Relaxed surfaces of Hf7SiO16 (Pc)

Miller indices refer to the conventional cell with roughly a = 7.5 Å, b = 10.2 Å, c = 7.4 Å, beta = 99.0°. A slab's termination, or an adsorbate's site, needn't be the most stable one. Unless it was free, the lattice is the bulk crystal's, which may come from another functional.

A (10-1) slab (28 Hf, 64 O and 4 Si atoms), relaxed in r2SCAN with the first 48 atoms held:
96
Lattice="9.7824 0 0 0 10.1375 0 0 0 25.1286" pbc="T T F"
O 1.348 3.569 10.249
O 8.437 6.646 10.237
O 8.298 1.445 10.348
O 6.136 3.458 10.33
O 1.088 8.825 10.254
O 3.361 1.826 10.383
O 3.698 6.786 10.483
O 5.876 8.257 10.571
Hf 6.993 9.912 10.801
Hf 7.188 5.165 10.876
Hf 2.531 5.17 11.025
Hf 2.424 0.115 11.073
Hf 9.634 2.65 11.254
Hf 9.662 7.696 11.474
Hf 4.917 2.455 11.563
Si 4.784 7.529 11.737
O 8.618 4.247 11.945
O 0.834 1.031 12.027
O 5.805 6.045 12.004
O 3.672 8.909 12.042
O 5.797 0.723 12.116
O 1.145 6.202 12.117
O 8.359 9.185 12.112
O 3.783 4.037 12.154
O 3.474 1.312 12.991
O 1.041 3.492 12.974
O 3.734 6.569 12.986
O 8.523 6.679 13.067
O 5.747 8.311 13.12
O 0.902 8.692 13.085
O 6.084 3.351 13.22
O 8.262 1.881 13.308
Hf 9.379 0.225 13.538
Hf 9.574 4.972 13.613
Hf 4.917 4.967 13.763
Hf 4.81 10.022 13.81
Hf 2.238 7.488 13.992
Hf 2.266 2.441 14.211
Hf 7.303 7.682 14.3
Si 7.17 2.608 14.475
O 8.191 4.093 14.741
O 1.221 5.891 14.682
O 0.963 0.952 14.849
O 6.058 1.229 14.779
O 3.22 9.107 14.765
O 3.531 3.936 14.854
O 6.169 6.101 14.892
O 8.183 9.415 14.853
O 6.076 3.406 7.48
O 8.617 1.222 7.633
O 3.71 6.388 7.582
O 8.611 6.361 7.554
O 1.321 8.759 7.612
O 5.864 8.781 7.628
O 1.354 3.575 7.803
O 3.4 1.802 7.851
Hf 4.629 0.218 8.127
Hf 4.822 4.806 8.163
Hf 0.112 5.002 8.395
Hf 7.23 7.497 8.484
Hf 0.099 10.051 8.502
Hf 7.369 2.388 8.633
Hf 2.603 7.614 8.691
Si 2.349 2.655 8.913
O 6.192 5.86 9.101
O 5.983 0.952 9.315
O 1.28 1.28 9.332
O 3.45 4.06 9.312
O 8.258 9.061 9.277
O 3.484 9.387 9.329
O 8.542 3.92 9.355
O 1.375 6.157 9.396
O 5.88 8.821 15.738
O 3.333 1.409 15.825
O 1.123 3.54 15.78
O 6.127 3.577 15.795
O 3.417 6.538 15.754
O 8.123 1.758 15.864
O 8.474 6.742 15.887
O 0.912 8.44 15.877
Hf 7.167 0.071 16.541
Hf 2.11 5.188 16.498
Hf 2.12 9.978 16.482
Hf 7.283 5.142 16.561
Hf 4.615 2.618 16.706
Hf 9.647 2.512 16.848
Hf 4.699 7.593 16.782
Si 9.574 7.646 16.787
O 0.749 6.446 17.435
O 8.549 8.801 17.415
O 5.827 1.211 17.518
O 3.403 3.992 17.523
O 0.946 1.054 17.605
O 8.549 3.989 17.599
O 5.962 6.267 17.576
O 3.436 8.876 17.558
